Relaxed structures: Pnma Pd3B(010) on P21 HfZrO4(10-2) [ferroelectric hafnia (210)]

2 cells of Pd3B(010) on 1 of HfZrO4(10-2), with [001] along [010]; the film is strained by +4.3% and +3.8% in the plane and −3.8% along its normal. The learned potential PET-MAD placed the film on the substrate, for up to three pairs of terminations. DFT then relaxed up to 6 Å on each side of the interface, with the rest of the substrate held and the rest of the film rigid, and the same atoms of each slab alone.

The interface (16 B, 16 Hf, 64 O, 48 Pd and 16 Zr atoms), relaxed in r2SCAN+rVV10:
160
Lattice="5.0603 0 0 0 11.3616 0 0 0 46.08" pbc="T T F"
O 1.368 4.872 6.6
O 1.587 10.679 6.643
Zr 2.374 6.415 7.277
O 1.16 8.015 7.423
Hf 0.441 0.662 7.468
O 1.599 2.275 7.593
O 3.64 8.148 7.591
O 4.154 2.334 7.672
Zr 0.257 3.958 8.03
O 4.137 5.685 7.991
Hf 2.388 9.625 8.151
O 4.069 10.917 8.339
Hf 4.942 7.504 9.013
O 1.582 6.122 9.103
O 1.514 0.152 9.151
Zr 2.731 2.023 9.289
O 1.373 3.62 9.736
O 1.186 8.995 9.839
O 3.886 3.712 9.933
O 3.704 9.056 10.032
O 4.38 1.262 10.352
Zr 4.965 10.682 10.389
O 4.27 6.402 10.643
Hf 2.571 5.185 10.689
O 1.856 1.8 11.384
Hf 0.066 2.923 11.441
O 1.8 6.89 11.728
Zr 2.492 8.789 11.723
O 1.254 10.521 12.049
O 1.252 4.476 12.212
O 3.782 10.608 12.195
O 3.784 4.562 12.359
O 4.362 8.197 12.646
Zr 5.04 6.275 12.677
Hf 2.516 0.738 12.977
O 4.335 1.874 12.974
O 1.805 8.74 13.76
Hf 5.046 9.876 13.757
O 1.832 2.416 14.088
Zr 2.51 4.338 14.058
O 1.254 6.051 14.376
O 1.252 0.006 14.539
O 3.782 6.138 14.522
O 3.784 0.092 14.686
Zr 5.04 1.806 15.004
O 4.362 3.728 14.973
Hf 2.516 7.629 15.305
O 4.335 8.765 15.302
O 1.805 4.27 16.087
Hf 5.046 5.406 16.084
O 1.832 9.308 16.415
Zr 2.51 11.23 16.385
O 1.254 1.581 16.703
O 3.782 1.668 16.849
O 1.252 6.898 16.866
O 3.784 6.984 17.013
Zr 5.04 8.697 17.331
O 4.362 10.619 17.301
Hf 2.516 3.16 17.632
O 4.335 4.296 17.629
Hf 5.046 0.936 18.411
O 1.805 11.162 18.414
O 1.832 4.838 18.742
Zr 2.51 6.76 18.712
O 1.254 8.473 19.03
O 1.252 2.428 19.194
O 3.782 8.56 19.176
O 3.786 2.531 19.38
Zr 5.032 4.246 19.672
O 4.329 6.143 19.669
Hf 2.566 10.087 19.944
O 4.379 11.244 19.997
O 1.749 6.645 20.742
Hf 0.011 7.824 20.743
O 1.859 0.398 21.049
Zr 2.447 2.347 21.028
O 1.185 3.989 21.366
O 1.323 9.32 21.457
O 3.722 4.075 21.555
O 3.869 9.422 21.613
Zr 0.133 11.054 22.053
O 4.057 1.562 22.246
Hf 2.457 5.591 22.369
O 4.124 6.926 22.35
O 1.529 2.101 23.032
Hf 4.941 3.412 23.18
Zr 2.731 9.076 23.297
O 1.573 7.342 23.369
O 1.542 10.685 23.698
O 4.068 10.747 23.738
O 1.171 4.86 23.809
Hf 2.878 0.961 24.007
O 3.724 5.021 23.999
Zr 5 6.573 24.344
O 4.084 2.424 24.724
O 3.833 8.175 24.758
Pd 2.314 4.858 25.993
Pd 2.104 7.72 26.203
Pd 2.022 10.585 26.167
Pd 2.315 2.103 26.355
Pd 4.702 3.269 26.827
Pd 4.527 8.922 26.916
Pd 4.735 0.418 26.957
Pd 5.034 5.954 27.133
B 3.336 4.726 27.682
B 3.308 10.441 27.718
B 0.896 1.909 27.784
B 0.917 7.681 27.799
Pd 1.76 3.678 28.631
Pd 2.479 6.439 28.632
Pd 2.398 0.736 28.69
Pd 1.788 9.322 28.677
Pd 4.934 1.748 29.611
Pd 4.29 4.541 29.6
Pd 4.957 7.427 29.629
Pd 4.318 10.249 29.588
B 3.623 0.447 30.969
Pd 2.571 2.386 30.971
B 0.542 3.287 30.97
Pd 1.595 5.227 30.97
B 3.623 6.128 30.969
Pd 2.571 8.067 30.971
B 0.542 8.968 30.97
Pd 1.595 10.908 30.97
Pd 4.997 1.682 32.297
Pd 4.23 4.523 32.296
Pd 4.997 7.363 32.297
Pd 4.23 10.203 32.296
Pd 2.466 0.816 33.303
Pd 1.699 3.658 33.304
Pd 2.466 6.497 33.303
Pd 1.699 9.338 33.304
Pd 0.037 0.111 34.628
B 1.094 2.048 34.628
Pd 4.126 2.95 34.628
B 3.067 4.889 34.628
Pd 0.037 5.792 34.628
B 1.094 7.729 34.628
Pd 4.126 8.631 34.628
B 3.067 10.57 34.628
Pd 2.441 0.821 35.975
Pd 1.718 3.662 35.974
Pd 2.441 6.502 35.975
Pd 1.718 9.343 35.974
Pd 4.962 1.701 36.899
Pd 4.258 4.543 36.898
Pd 4.962 7.382 36.899
Pd 4.258 10.224 36.898
B 3.632 0.439 38.2
B 0.52 3.28 38.199
B 3.632 6.12 38.2
B 0.52 8.961 38.199
Pd 2.443 2.398 38.387
Pd 1.71 5.24 38.387
Pd 2.443 8.079 38.387
Pd 1.71 10.92 38.387
Pd 4.895 1.503 39.489
Pd 4.315 4.345 39.489
Pd 4.895 7.184 39.489
Pd 4.315 10.026 39.489

The slab of P21 HfZrO4(10-2) [ferroelectric hafnia (210)] alone (16 Hf, 64 O and 16 Zr atoms), relaxed in r2SCAN+rVV10:
96
Lattice="5.0603 0 0 0 11.3616 0 0 0 32" pbc="T T F"
O 1.368 4.872 6.902
O 1.587 10.679 6.944
Zr 2.374 6.415 7.578
O 1.16 8.015 7.724
Hf 0.441 0.662 7.769
O 1.599 2.275 7.894
O 3.64 8.148 7.893
O 4.154 2.334 7.973
Zr 0.257 3.958 8.331
O 4.137 5.685 8.292
Hf 2.388 9.625 8.452
O 4.069 10.917 8.64
Hf 4.942 7.504 9.314
O 1.582 6.122 9.404
O 1.514 0.152 9.452
Zr 2.731 2.023 9.591
O 1.373 3.62 10.037
O 1.186 8.995 10.14
O 3.886 3.712 10.234
O 3.704 9.056 10.333
O 4.38 1.262 10.654
Zr 4.965 10.682 10.69
O 4.27 6.402 10.944
Hf 2.571 5.185 10.99
O 1.856 1.8 11.685
Hf 0.066 2.923 11.742
O 1.8 6.89 12.03
Zr 2.492 8.789 12.024
O 1.254 10.521 12.35
O 1.252 4.476 12.513
O 3.782 10.608 12.496
O 3.784 4.562 12.66
O 4.362 8.197 12.948
Zr 5.04 6.275 12.978
Hf 2.516 0.738 13.279
O 4.335 1.874 13.276
O 1.805 8.74 14.061
Hf 5.046 9.876 14.058
O 1.832 2.416 14.389
Zr 2.51 4.338 14.359
O 1.254 6.051 14.677
O 1.252 0.006 14.841
O 3.782 6.138 14.823
O 3.784 0.092 14.987
Zr 5.04 1.806 15.305
O 4.362 3.728 15.275
Hf 2.516 7.629 15.606
O 4.335 8.765 15.603
O 1.805 4.27 16.388
Hf 5.046 5.406 16.385
O 1.832 9.308 16.716
Zr 2.51 11.23 16.686
O 1.254 1.581 17.004
O 3.782 1.668 17.151
O 1.252 6.898 17.168
O 3.784 6.984 17.314
Zr 5.04 8.697 17.632
O 4.362 10.619 17.602
Hf 2.516 3.16 17.933
O 4.335 4.296 17.93
Hf 5.046 0.936 18.712
O 1.805 11.162 18.715
O 1.832 4.838 19.044
Zr 2.51 6.76 19.013
O 1.254 8.473 19.331
O 1.252 2.428 19.495
O 3.782 8.56 19.478
O 3.784 2.532 19.681
Zr 5.023 4.253 19.977
O 4.33 6.149 19.963
Hf 2.598 10.115 20.255
O 4.394 11.24 20.3
O 1.74 6.639 21.047
Hf 0.039 7.853 21.008
O 1.864 0.413 21.344
Zr 2.432 2.364 21.316
O 1.169 3.988 21.667
O 1.36 9.322 21.756
O 3.708 4.058 21.861
O 3.908 9.427 21.948
Zr 0.206 11.02 22.406
O 4.043 1.532 22.541
O 4.109 6.927 22.6
Hf 2.41 5.541 22.687
O 1.535 2.118 23.349
Hf 4.912 3.419 23.544
O 1.598 7.356 23.698
Zr 2.796 9.075 23.658
O 1.627 10.702 24.006
O 1.109 4.887 24.105
O 4.136 10.765 24.096
Hf 2.976 1.012 24.225
O 3.685 5.032 24.277
Zr 4.906 6.621 24.435
O 4.111 2.363 25.045
O 3.886 8.169 25.087

The strained slab of Pnma Pd3B(010) alone (16 B and 48 Pd atoms), relaxed in r2SCAN+rVV10:
64
Lattice="5.0603 0 0 0 11.3616 0 0 0 26.88" pbc="T T F"
Pd 2.125 2.007 6.817
Pd 1.955 4.847 6.818
Pd 2.126 7.688 6.817
Pd 1.954 10.528 6.818
Pd 4.608 0.49 7.473
Pd 4.532 3.33 7.474
Pd 4.609 6.17 7.475
Pd 4.532 9.011 7.474
B 0.82 1.916 8.31
B 3.26 4.757 8.31
B 0.821 7.598 8.31
B 3.26 10.438 8.31
Pd 2.301 0.705 9.253
Pd 1.781 3.544 9.254
Pd 2.301 6.385 9.253
Pd 1.782 9.225 9.254
Pd 4.86 1.724 10.169
Pd 4.283 4.565 10.169
Pd 4.86 7.405 10.169
Pd 4.283 10.246 10.168
B 3.583 0.378 11.548
B 0.502 3.217 11.549
Pd 1.554 5.157 11.549
B 3.583 6.058 11.548
B 0.502 8.898 11.549
Pd 1.554 10.838 11.549
Pd 2.53 2.316 11.55
Pd 2.53 7.997 11.55
Pd 4.956 1.612 12.876
Pd 4.19 4.453 12.876
Pd 4.956 7.293 12.876
Pd 4.19 10.134 12.876
Pd 2.425 0.746 13.882
Pd 1.659 3.588 13.883
Pd 2.425 6.427 13.882
Pd 1.659 9.268 13.883
Pd 5.056 0.041 15.207
B 1.053 1.978 15.208
Pd 4.085 2.88 15.207
B 3.027 4.82 15.208
Pd 5.056 5.722 15.207
B 1.053 7.659 15.208
Pd 4.085 8.561 15.207
B 3.027 10.5 15.208
Pd 2.4 0.752 16.554
Pd 1.677 3.592 16.554
Pd 2.4 6.432 16.554
Pd 1.677 9.273 16.554
Pd 4.921 1.632 17.479
Pd 4.217 4.473 17.478
Pd 4.921 7.312 17.479
Pd 4.217 10.154 17.478
B 3.591 0.369 18.78
B 0.479 3.21 18.779
B 3.591 6.05 18.78
B 0.479 8.891 18.779
Pd 2.402 2.329 18.967
Pd 1.669 5.17 18.966
Pd 2.402 8.009 18.967
Pd 1.669 10.851 18.966
Pd 4.854 1.433 20.069
Pd 4.274 4.275 20.069
Pd 4.854 7.114 20.069
Pd 4.274 9.956 20.069
